Relaxed crystal structures

As2O3 (P21), relaxed in r2SCAN+rVV10:
{"group": "P2_1", "cell": {"a": 8.213, "b": 4.505, "c": 8.839, "beta": 102.72}, "sites": [["As", "2a", 0.0805, -0.0198, 0.1238], ["As", "2a", 0.1321, 0.4247, 0.5623], ["As", "2a", 0.368, 1.116, 0.9393], ["As", "2a", 0.4197, 0.5, 0.376], ["O", "2a", 0.0462, 0.7974, 0.9373], ["O", "2a", 0.0733, 0.8062, 0.5356], ["O", "2a", 0.2182, 0.3738, 0.3923], ["O", "2a", 0.2785, 0.1236, 0.1088], ["O", "2a", 0.4601, 0.6737, 0.5658], ["O", "2a", 0.4296, 0.4973, 0.9553]]}

AsI3 (R-3), relaxed in r2SCAN+rVV10:
{"group": "R-3", "cell": {"a": 7.156, "c": 20.419}, "sites": [["As", "6c", 0, 0, 0.1825], ["I", "18f", 0.3417, 0.3279, 0.0828]]}

CaMgAsI (P-3m1), relaxed in r2SCAN+rVV10:
{"group": "P-3m1", "cell": {"a": 4.362, "c": 14.16}, "sites": [["Mg", "2d", "1/3", "2/3", 0.0669], ["As", "2d", "1/3", "2/3", 0.8751], ["Ca", "2c", 0, 0, 0.2502], ["I", "2d", "1/3", "2/3", 0.3786]]}

Zn2AsI (I-42d), relaxed in r2SCAN+rVV10:
{"group": "I-42d", "cell": {"a": 5.993, "c": 11.923}, "sites": [["As", "4a", 0, 0, 0], ["I", "4b", 0, 0, 0.5], ["Zn", "8d", 0.1768, 0.25, 0.125]]}

Be2AsI (I-42d), relaxed in r2SCAN:
{"group": "I-42d", "cell": {"a": 5.537, "c": 10.962}, "sites": [["As", "4a", 0, 0, 0], ["I", "4b", 0, 0, 0.5], ["Be", "8d", 0.1812, 0.25, 0.125]]}

SbAs2I9 (P3), relaxed in r2SCAN+rVV10:
{"group": "P3", "cell": {"a": 12.558, "c": 6.916}, "sites": [["As", "1a", 0, 0, 0.551], ["Sb", "1b", "1/3", "2/3", 0.535], ["Sb", "1c", "2/3", "1/3", 0.5357], ["As", "3d", 0.3292, 0.001, 0.4577], ["I", "3d", 0.1095, 0.897, 0.7497], ["I", "3d", 0.2244, 0.1084, 0.2592], ["I", "3d", 0.4512, 0.5616, 0.7555], ["I", "3d", 0.5707, 0.7816, 0.2504], ["I", "3d", 0.7815, 0.2233, 0.7541], ["I", "3d", 0.9, 0.4399, 0.2486]]}

AsI3 (P-3), relaxed in r2SCAN+rVV10:
{"group": "P-3", "cell": {"a": 7.159, "c": 6.948}, "sites": [["As", "2d", "1/3", "2/3", 0.4366], ["I", "6g", 0.343, 0.0115, 0.7508]]}

SbAs2I9 (P1), relaxed in r2SCAN+rVV10:
{"group": "P1", "cell": {"a": 12.555, "b": 12.566, "c": 7.978, "alpha": 105.24, "beta": 58.38, "gamma": 119.99}, "sites": [["As", "1a", 0.9833, 0, 0.05], ["As", "1a", 0.3307, -0.0002, 0.9919], ["As", "1a", 0.0017, 0.3283, 0.9932], ["As", "1a", 0.6747, 0.6712, 0.9915], ["Sb", "1a", 0.3198, 0.667, 0.0419], ["Sb", "1a", 0.6526, 0.3329, 0.0388], ["I", "1a", 0.0229, 0.8977, 0.2658], ["I", "1a", 0.0105, 0.2109, 0.2704], ["I", "1a", 0.6982, 0.8881, 0.2675], ["I", "1a", 0.296, 0.1058, 0.7755], ["I", "1a", 0.9678, 0.1152, 0.7777], ["I", "1a", 0.9589, 0.7785, 0.7718], ["I", "1a", 0.3635, 0.5664, 0.2779], ["I", "1a", 0.3423, 0.8905, 0.2767], ["I", "1a", 0.0177, 0.5449, 0.278], ["I", "1a", 0.6445, 0.7795, 0.768], ["I", "1a", 0.3007, 0.7894, 0.7646], ["I", "1a", 0.2879, 0.4311, 0.7701], ["I", "1a", 0.6916, 0.2273, 0.2757], ["I", "1a", 0.6832, 0.5589, 0.272], ["I", "1a", 0.3504, 0.2158, 0.2736], ["I", "1a", 0.9777, 0.4354, 0.7618], ["I", "1a", 0.6393, 0.4606, 0.764], ["I", "1a", 0.6178, 0.1012, 0.7647]]}

ScAs2I9 (P1), relaxed in r2SCAN+rVV10:
{"group": "P1", "cell": {"a": 12.388, "b": 12.39, "c": 7.914, "alpha": 105.14, "beta": 58.55, "gamma": 120}, "sites": [["As", "1a", 0.984, 0, 0.048], ["As", "1a", 0.3173, 0.0014, 1.0408], ["As", "1a", -0.0145, 0.33, 1.0411], ["As", "1a", 0.6561, 0.6697, 1.0411], ["Sc", "1a", 0.3182, 0.6672, 0.0452], ["Sc", "1a", 0.6518, 0.3339, 0.0439], ["I", "1a", 0.0165, 0.8964, 0.2891], ["I", "1a", 0.0061, 0.2164, 0.2908], ["I", "1a", 0.6867, 0.887, 0.2901], ["I", "1a", 0.2867, 0.1054, 0.7985], ["I", "1a", 0.9619, 0.1151, 0.7992], ["I", "1a", 0.9525, 0.7813, 0.7962], ["I", "1a", 0.3544, 0.5674, 0.2909], ["I", "1a", 0.3364, 0.885, 0.2905], ["I", "1a", 0.0189, 0.5497, 0.2907], ["I", "1a", 0.6201, 0.7706, 0.7988], ["I", "1a", 0.2984, 0.7838, 0.7966], ["I", "1a", 0.284, 0.4467, 0.7991], ["I", "1a", 0.6849, 0.2306, 0.2894], ["I", "1a", 0.6745, 0.5525, 0.288], ["I", "1a", 0.3518, 0.2188, 0.2887], ["I", "1a", 0.9537, 0.4331, 0.7953], ["I", "1a", 0.6337, 0.4522, 0.7967], ["I", "1a", 0.6156, 0.1146, 0.7973]]}

CaMgAsI (R-3m), relaxed in r2SCAN+rVV10:
{"group": "R-3m", "cell": {"a": 4.362, "c": 42.595}, "sites": [["Ca", "6c", 0, 0, 0.0832], ["I", "6c", 0, 0, 0.2075], ["Mg", "6c", 0, 0, 0.3111], ["As", "6c", 0, 0, 0.3748]]}

CaMgAsI (P3m1), relaxed in r2SCAN+rVV10:
{"group": "P3m1", "cell": {"a": 4.27, "c": 7.466}, "sites": [["As", "1a", 0, 0, 0], ["Mg", "1c", "2/3", "1/3", 0.1241], ["I", "1c", "2/3", "1/3", 0.5088], ["Ca", "1b", "1/3", "2/3", 0.7839]]}
